Relaxed structures from a DFT study of GaI3 adsorbed on bare Cu(111)

They can include metastable forms and reference structures, such as a clean host or a free molecule. Learned potentials proposed many of the starting structures, and made any amorphous part.

A slab (Cu64GaI3), relaxed in r2SCAN+rVV10 with the first 32 atoms held:
68
Lattice="10.07 0 0 -5.035 8.7209 0 0 0 27" pbc="T T F"
Cu 0 1.454 5
Cu 2.518 1.454 5
Cu 5.035 1.454 5
Cu 7.553 1.454 5
Cu -1.259 3.634 5
Cu 1.259 3.634 5
Cu 3.776 3.634 5
Cu 6.294 3.634 5
Cu -2.518 5.814 5
Cu 0 5.814 5
Cu 2.518 5.814 5
Cu 5.035 5.814 5
Cu -3.776 7.994 5
Cu -1.259 7.994 5
Cu 1.259 7.994 5
Cu 3.776 7.994 5
Cu 1.259 0.727 7.056
Cu 3.776 0.727 7.056
Cu 6.294 0.727 7.056
Cu 8.811 0.727 7.056
Cu 0 2.907 7.056
Cu 2.518 2.907 7.056
Cu 5.035 2.907 7.056
Cu 7.553 2.907 7.056
Cu -1.259 5.087 7.056
Cu 1.259 5.087 7.056
Cu 3.776 5.087 7.056
Cu 6.294 5.087 7.056
Cu -2.518 7.267 7.056
Cu 0 7.267 7.056
Cu 2.518 7.267 7.056
Cu 5.035 7.267 7.056
Cu 2.489 0.006 9.099
Cu 4.998 0.011 9.129
Cu 7.513 0.022 9.1
Cu 10.055 0.01 9.102
Cu 1.228 2.214 9.105
Cu 3.763 2.18 9.107
Cu 6.264 2.186 9.099
Cu 8.763 2.191 9.105
Cu -0.022 4.382 9.1
Cu 2.474 4.383 9.093
Cu 5.007 4.379 9.06
Cu 7.527 4.402 9.11
Cu -1.277 6.556 9.128
Cu 1.226 6.567 9.131
Cu 3.724 6.554 9.108
Cu 6.275 6.566 9.097
Cu -0.044 1.48 11.104
Cu 2.472 1.485 11.107
Cu 3.734 3.643 11.085
Cu -1.306 3.652 11.103
Cu 6.253 3.671 11.096
Cu 4.987 5.843 11.09
Cu 3.744 8.022 11.107
Cu 4.975 1.504 11.182
Cu 7.542 1.502 11.172
Cu 1.215 3.62 11.174
Cu -2.573 5.815 11.183
Cu -0.045 5.824 11.154
Cu 2.51 5.843 11.182
Cu -3.853 8.041 11.169
Cu -1.303 8.028 11.153
Cu 1.229 8.015 11.155
Ga 4.925 4.398 13.132
I 6.318 0.729 13.407
I 1.219 5.064 13.414
I -2.575 7.363 13.406

A slab (Cu64GaI3), relaxed in r2SCAN+rVV10 with the first 32 atoms held:
68
Lattice="10.07 0 0 -5.035 8.7209 0 0 0 27" pbc="T T F"
Cu 0 1.454 5
Cu 2.518 1.454 5
Cu 5.035 1.454 5
Cu 7.553 1.454 5
Cu -1.259 3.634 5
Cu 1.259 3.634 5
Cu 3.776 3.634 5
Cu 6.294 3.634 5
Cu -2.518 5.814 5
Cu 0 5.814 5
Cu 2.518 5.814 5
Cu 5.035 5.814 5
Cu -3.776 7.994 5
Cu -1.259 7.994 5
Cu 1.259 7.994 5
Cu 3.776 7.994 5
Cu 1.259 0.727 7.056
Cu 3.776 0.727 7.056
Cu 6.294 0.727 7.056
Cu 8.811 0.727 7.056
Cu 0 2.907 7.056
Cu 2.518 2.907 7.056
Cu 5.035 2.907 7.056
Cu 7.553 2.907 7.056
Cu -1.259 5.087 7.056
Cu 1.259 5.087 7.056
Cu 3.776 5.087 7.056
Cu 6.294 5.087 7.056
Cu -2.518 7.267 7.056
Cu 0 7.267 7.056
Cu 2.518 7.267 7.056
Cu 5.035 7.267 7.056
Cu 2.481 0.02 9.09
Cu 5.002 0.022 9.092
Cu 7.531 0.011 9.122
Cu 10.027 0.015 9.12
Cu 1.224 2.211 9.12
Cu 3.741 2.201 9.096
Cu 6.26 2.21 9.119
Cu 8.779 2.199 9.101
Cu -0.021 4.374 9.121
Cu 2.466 4.368 9.075
Cu 5.021 4.369 9.077
Cu 7.509 4.374 9.12
Cu -1.293 6.558 9.092
Cu 1.225 6.56 9.091
Cu 3.744 6.58 9.075
Cu 6.257 6.562 9.097
Cu -0.046 1.481 11.124
Cu 2.477 1.463 11.122
Cu 4.986 1.465 11.123
Cu 7.515 1.478 11.123
Cu -1.3 3.655 11.123
Cu 3.73 3.651 11.065
Cu -2.552 5.85 11.119
Cu 2.467 5.844 11.059
Cu 4.997 5.845 11.067
Cu -0.052 5.852 11.125
Cu -3.804 8.024 11.126
Cu -1.303 8.02 11.133
Cu 1.201 8.021 11.122
Cu 1.204 3.648 11.236
Cu 6.266 3.65 11.235
Cu 3.737 8.034 11.235
Ga 3.714 5.119 13.08
I 5.922 3.728 13.905
I 1.463 3.837 13.928
I 3.883 7.707 13.924

A slab (Cu64GaI3), relaxed in r2SCAN+rVV10 with the first 32 atoms held:
68
Lattice="10.07 0 0 -5.035 8.7209 0 0 0 27" pbc="T T F"
Cu 0 1.454 5
Cu 2.518 1.454 5
Cu 5.035 1.454 5
Cu 7.553 1.454 5
Cu -1.259 3.634 5
Cu 1.259 3.634 5
Cu 3.776 3.634 5
Cu 6.294 3.634 5
Cu -2.518 5.814 5
Cu 0 5.814 5
Cu 2.518 5.814 5
Cu 5.035 5.814 5
Cu -3.776 7.994 5
Cu -1.259 7.994 5
Cu 1.259 7.994 5
Cu 3.776 7.994 5
Cu 1.259 0.727 7.056
Cu 3.776 0.727 7.056
Cu 6.294 0.727 7.056
Cu 8.811 0.727 7.056
Cu 0 2.907 7.056
Cu 2.518 2.907 7.056
Cu 5.035 2.907 7.056
Cu 7.553 2.907 7.056
Cu -1.259 5.087 7.056
Cu 1.259 5.087 7.056
Cu 3.776 5.087 7.056
Cu 6.294 5.087 7.056
Cu -2.518 7.267 7.056
Cu 0 7.267 7.056
Cu 2.518 7.267 7.056
Cu 5.035 7.267 7.056
Cu 2.48 0.032 9.1
Cu 5.008 0.012 9.07
Cu 7.529 0.022 9.104
Cu 10.031 0.021 9.099
Cu 1.219 2.195 9.125
Cu 3.739 2.204 9.095
Cu 6.288 2.193 9.102
Cu 8.782 2.207 9.129
Cu -0.025 4.372 9.122
Cu 2.49 4.368 9.098
Cu 4.99 4.37 9.103
Cu 7.532 4.382 9.099
Cu -1.291 6.547 9.098
Cu 1.211 6.548 9.118
Cu 6.275 6.549 9.104
Cu 3.742 6.577 9.105
Cu 5.021 1.473 11.091
Cu 1.226 3.667 11.142
Cu 6.239 3.657 11.107
Cu 2.48 5.839 11.102
Cu 4.987 5.835 11.104
Cu -3.813 8.013 11.116
Cu -1.309 8.025 11.096
Cu 1.205 8.014 11.114
Cu -0.031 1.472 11.152
Cu 2.482 1.454 11.166
Cu 7.481 1.485 11.173
Cu -1.31 3.658 11.156
Cu 3.761 3.666 11.177
Cu -2.599 5.856 11.166
Cu -0.028 5.862 11.171
Cu 3.73 7.976 11.168
Ga 4.098 0.522 13.197
I 8.789 0.714 13.385
I -1.346 5.146 13.396
I 2.496 3.09 13.489

A slab (Cu64GaI3), relaxed in r2SCAN+rVV10 with the first 32 atoms held:
68
Lattice="10.07 0 0 -5.035 8.7209 0 0 0 27" pbc="T T F"
Cu 0 1.454 5
Cu 2.518 1.454 5
Cu 5.035 1.454 5
Cu 7.553 1.454 5
Cu -1.259 3.634 5
Cu 1.259 3.634 5
Cu 3.776 3.634 5
Cu 6.294 3.634 5
Cu -2.518 5.814 5
Cu 0 5.814 5
Cu 2.518 5.814 5
Cu 5.035 5.814 5
Cu -3.776 7.994 5
Cu -1.259 7.994 5
Cu 1.259 7.994 5
Cu 3.776 7.994 5
Cu 1.259 0.727 7.056
Cu 3.776 0.727 7.056
Cu 6.294 0.727 7.056
Cu 8.811 0.727 7.056
Cu 0 2.907 7.056
Cu 2.518 2.907 7.056
Cu 5.035 2.907 7.056
Cu 7.553 2.907 7.056
Cu -1.259 5.087 7.056
Cu 1.259 5.087 7.056
Cu 3.776 5.087 7.056
Cu 6.294 5.087 7.056
Cu -2.518 7.267 7.056
Cu 0 7.267 7.056
Cu 2.518 7.267 7.056
Cu 5.035 7.267 7.056
Cu 2.49 0.02 9.093
Cu 5.001 0.022 9.103
Cu 7.521 0.036 9.112
Cu 10.033 0.026 9.068
Cu 1.238 2.212 9.13
Cu 3.746 2.192 9.109
Cu 6.254 2.193 9.125
Cu 8.774 2.206 9.101
Cu -0.041 4.374 9.122
Cu 2.481 4.381 9.095
Cu 5.024 4.378 9.12
Cu 7.526 4.364 9.094
Cu 1.233 6.546 9.1
Cu 3.732 6.549 9.109
Cu -1.267 6.569 9.126
Cu 6.264 6.556 9.057
Cu -0.044 1.454 11.107
Cu 3.747 3.667 11.095
Cu -2.564 5.841 11.079
Cu 5.005 5.853 11.144
Cu -3.86 8.019 11.072
Cu 1.231 8.014 11.088
Cu 3.744 8.019 11.116
Cu 7.514 1.437 11.17
Cu 2.456 1.47 11.168
Cu 4.991 1.47 11.156
Cu 1.222 3.631 11.16
Cu -1.296 3.655 11.155
Cu 6.23 3.675 11.168
Cu -0.055 5.854 11.169
Cu 2.517 5.858 11.168
Cu -1.315 8.004 11.169
Ga -3.148 6.987 13.184
I 7.513 2.883 13.395
I 1.279 5.104 13.382
I 3.695 0.819 13.477

A slab (Cu64GaI3), relaxed in rev-vdW-DF2 with the first 32 atoms held:
68
Lattice="10.204 0 0 -5.102 8.8369 0 0 0 27.3591" pbc="T T F"
Cu 0 1.473 5.066
Cu 2.551 1.473 5.066
Cu 5.102 1.473 5.066
Cu 7.653 1.473 5.066
Cu -1.276 3.682 5.066
Cu 1.276 3.682 5.066
Cu 3.826 3.682 5.066
Cu 6.378 3.682 5.066
Cu -2.551 5.891 5.066
Cu 0 5.891 5.066
Cu 2.551 5.891 5.066
Cu 5.102 5.891 5.066
Cu -3.826 8.1 5.066
Cu -1.276 8.1 5.066
Cu 1.276 8.1 5.066
Cu 3.826 8.1 5.066
Cu 1.276 0.737 7.15
Cu 3.826 0.737 7.15
Cu 6.378 0.737 7.15
Cu 8.928 0.737 7.15
Cu 0 2.946 7.15
Cu 2.551 2.946 7.15
Cu 5.102 2.946 7.15
Cu 7.653 2.946 7.15
Cu -1.276 5.155 7.15
Cu 1.276 5.155 7.15
Cu 3.826 5.155 7.15
Cu 6.378 5.155 7.15
Cu -2.551 7.364 7.15
Cu 0 7.364 7.15
Cu 2.552 7.364 7.15
Cu 5.102 7.364 7.15
Cu 2.511 0.012 9.213
Cu 5.084 0.009 9.213
Cu 7.629 0.004 9.233
Cu 10.177 0.017 9.217
Cu 1.24 2.219 9.215
Cu 3.798 2.238 9.213
Cu 6.346 2.235 9.216
Cu 8.909 2.217 9.213
Cu -0.024 4.446 9.213
Cu 2.531 4.443 9.232
Cu 5.073 4.433 9.217
Cu 7.614 4.432 9.213
Cu -1.294 6.642 9.214
Cu 1.246 6.646 9.218
Cu 6.336 6.647 9.233
Cu 3.799 6.644 9.253
Cu 2.519 1.497 11.247
Cu 5.06 1.486 11.249
Cu -0.037 1.526 11.29
Cu 7.612 1.506 11.253
Cu -1.312 3.702 11.261
Cu 1.229 3.694 11.25
Cu 3.771 3.679 11.302
Cu 6.369 3.688 11.291
Cu -2.574 5.911 11.252
Cu -0.062 5.893 11.29
Cu 2.5 5.91 11.285
Cu 5.078 5.901 11.29
Cu -3.834 8.115 11.301
Cu -1.316 8.127 11.252
Cu 3.796 8.134 11.29
Cu 1.233 8.152 11.306
I 0.045 0.023 13.659
I 5.016 4.383 13.654
I 1.222 6.705 13.654
Ga 3.81 6.67 15.246

A slab (Cu64GaI3), relaxed in vdW-DF2 with the first 32 atoms held:
68
Lattice="10.6168 0 0 -5.3084 9.1944 0 0 0 28.4661" pbc="T T F"
Cu 0 1.533 5.271
Cu 2.655 1.533 5.271
Cu 5.308 1.533 5.271
Cu 7.963 1.533 5.271
Cu -1.327 3.831 5.271
Cu 1.327 3.831 5.271
Cu 3.981 3.831 5.271
Cu 6.636 3.831 5.271
Cu -2.655 6.13 5.271
Cu 0 6.13 5.271
Cu 2.655 6.13 5.271
Cu 5.308 6.13 5.271
Cu -3.981 8.428 5.271
Cu -1.327 8.428 5.271
Cu 1.327 8.428 5.271
Cu 3.981 8.428 5.271
Cu 1.327 0.766 7.439
Cu 3.981 0.766 7.439
Cu 6.636 0.766 7.439
Cu 9.289 0.766 7.439
Cu 0 3.065 7.439
Cu 2.655 3.065 7.439
Cu 5.308 3.065 7.439
Cu 7.963 3.065 7.439
Cu -1.327 5.363 7.439
Cu 1.327 5.363 7.439
Cu 3.981 5.363 7.439
Cu 6.636 5.363 7.439
Cu -2.655 7.662 7.439
Cu 0 7.662 7.439
Cu 2.655 7.662 7.439
Cu 5.308 7.662 7.439
Cu 2.62 0.005 9.583
Cu 5.304 0 9.58
Cu 10.604 0.014 9.59
Cu 1.299 2.297 9.581
Cu 3.965 2.326 9.582
Cu 6.614 2.322 9.582
Cu 9.283 2.299 9.583
Cu -0.013 4.622 9.582
Cu 2.648 4.612 9.604
Cu 5.29 4.602 9.591
Cu 7.931 4.604 9.582
Cu -1.331 6.903 9.579
Cu 1.305 6.909 9.591
Cu 3.966 6.906 9.614
Cu 6.604 6.912 9.605
Cu 2.636 9.191 9.602
Cu 2.646 1.548 11.693
Cu 5.285 1.53 11.694
Cu 7.938 1.558 11.703
Cu -1.345 3.841 11.722
Cu 1.298 3.828 11.701
Cu 6.654 3.827 11.748
Cu -2.654 6.141 11.702
Cu -0.048 6.112 11.746
Cu 2.622 6.138 11.718
Cu 5.303 6.131 11.722
Cu -1.353 8.447 11.696
Cu 3.967 8.45 11.718
Cu -0.023 1.582 11.75
Cu 3.936 3.815 11.771
Cu -3.967 8.426 11.771
Cu 1.308 8.479 11.773
I 0.172 0.021 14.324
I 5.205 4.47 14.309
I 1.25 7.051 14.307
Ga 3.993 6.93 15.916

The free adsorbate (GaI3), relaxed in rev-vdW-DF2:
4
GaI3
Ga 0 0 0
I -2.365 -0.766 -0.041
I 1.291 -0.065 2.123
I 1.074 0.832 -2.082

The free adsorbate (GaI3), relaxed in vdW-DF2:
4
GaI3
Ga 0 0 0
I -2.424 -0.785 -0.043
I 1.324 -0.067 2.177
I 1.1 0.852 -2.134

A slab (Cu64GaI3), relaxed in rev-vdW-DF2 with the first 32 atoms held:
68
Lattice="10.204 0 0 -5.102 8.8369 0 0 0 27.3591" pbc="T T F"
Cu 0 1.473 5.066
Cu 2.551 1.473 5.066
Cu 5.102 1.473 5.066
Cu 7.653 1.473 5.066
Cu -1.276 3.682 5.066
Cu 1.276 3.682 5.066
Cu 3.826 3.682 5.066
Cu 6.378 3.682 5.066
Cu -2.551 5.891 5.066
Cu 0 5.891 5.066
Cu 2.551 5.891 5.066
Cu 5.102 5.891 5.066
Cu -3.826 8.1 5.066
Cu -1.276 8.1 5.066
Cu 1.276 8.1 5.066
Cu 3.826 8.1 5.066
Cu 1.276 0.737 7.15
Cu 3.826 0.737 7.15
Cu 6.378 0.737 7.15
Cu 8.928 0.737 7.15
Cu 0 2.946 7.15
Cu 2.551 2.946 7.15
Cu 5.102 2.946 7.15
Cu 7.653 2.946 7.15
Cu -1.276 5.155 7.15
Cu 1.276 5.155 7.15
Cu 3.826 5.155 7.15
Cu 6.378 5.155 7.15
Cu -2.551 7.364 7.15
Cu 0 7.364 7.15
Cu 2.552 7.364 7.15
Cu 5.102 7.364 7.15
Cu 2.515 0.032 9.217
Cu 5.077 0.012 9.188
Cu 7.634 0.021 9.222
Cu 10.167 0.02 9.218
Cu 1.237 2.221 9.244
Cu 3.79 2.232 9.214
Cu 6.373 2.22 9.221
Cu 8.901 2.235 9.248
Cu -0.022 4.428 9.241
Cu 2.526 4.424 9.217
Cu 5.057 4.427 9.221
Cu 7.634 4.439 9.218
Cu -1.306 6.63 9.215
Cu 1.23 6.633 9.233
Cu 6.362 6.633 9.222
Cu 3.797 6.665 9.223
Cu 5.085 1.488 11.241
Cu 2.519 5.917 11.246
Cu -1.319 8.126 11.234
Cu -0.026 1.491 11.298
Cu 2.519 1.465 11.312
Cu 7.578 1.503 11.32
Cu -1.323 3.703 11.299
Cu 1.247 3.714 11.286
Cu 3.817 3.714 11.323
Cu 6.325 3.702 11.252
Cu -2.629 5.93 11.315
Cu -0.017 5.938 11.314
Cu 5.059 5.91 11.255
Cu -3.858 8.114 11.259
Cu 1.224 8.121 11.257
Cu 3.784 8.079 11.316
Ga 4.25 0.417 13.43
I 8.903 0.74 13.55
I 2.548 3.05 13.639
I -1.332 5.227 13.563

A slab (Cu64GaI3), relaxed in vdW-DF2 with the first 32 atoms held:
68
Lattice="10.6168 0 0 -5.3084 9.1944 0 0 0 28.4661" pbc="T T F"
Cu 0 1.533 5.271
Cu 2.655 1.533 5.271
Cu 5.308 1.533 5.271
Cu 7.963 1.533 5.271
Cu -1.327 3.831 5.271
Cu 1.327 3.831 5.271
Cu 3.981 3.831 5.271
Cu 6.636 3.831 5.271
Cu -2.655 6.13 5.271
Cu 0 6.13 5.271
Cu 2.655 6.13 5.271
Cu 5.308 6.13 5.271
Cu -3.981 8.428 5.271
Cu -1.327 8.428 5.271
Cu 1.327 8.428 5.271
Cu 3.981 8.428 5.271
Cu 1.327 0.766 7.439
Cu 3.981 0.766 7.439
Cu 6.636 0.766 7.439
Cu 9.289 0.766 7.439
Cu 0 3.065 7.439
Cu 2.655 3.065 7.439
Cu 5.308 3.065 7.439
Cu 7.963 3.065 7.439
Cu -1.327 5.363 7.439
Cu 1.327 5.363 7.439
Cu 3.981 5.363 7.439
Cu 6.636 5.363 7.439
Cu -2.655 7.662 7.439
Cu 0 7.662 7.439
Cu 2.655 7.662 7.439
Cu 5.308 7.662 7.439
Cu 5.292 0.007 9.549
Cu 2.631 0.03 9.579
Cu 7.96 0.019 9.596
Cu 10.583 0.015 9.593
Cu 1.293 2.298 9.616
Cu 3.952 2.321 9.589
Cu 6.64 2.297 9.591
Cu 9.267 2.32 9.621
Cu -2.665 4.617 9.588
Cu -0.016 4.608 9.609
Cu 2.643 4.596 9.585
Cu 5.264 4.597 9.588
Cu -1.35 6.891 9.596
Cu 1.285 6.889 9.595
Cu 3.965 6.937 9.591
Cu 6.635 6.889 9.588
Cu 5.303 1.524 11.701
Cu -1.36 3.848 11.734
Cu 6.589 3.84 11.69
Cu 1.318 3.851 11.712
Cu 5.284 6.138 11.711
Cu 2.641 6.15 11.689
Cu -3.987 8.427 11.693
Cu 1.288 8.434 11.684
Cu -1.348 8.467 11.696
Cu -0.011 1.548 11.752
Cu 2.623 1.511 11.758
Cu 7.887 1.565 11.782
Cu 3.992 3.861 11.792
Cu -2.722 6.161 11.786
Cu 0.017 6.168 11.776
Cu 3.957 8.382 11.782
I 9.25 0.767 14.141
Ga 4.427 0.189 14.167
I -1.332 5.511 14.182
I 2.835 3.048 14.284
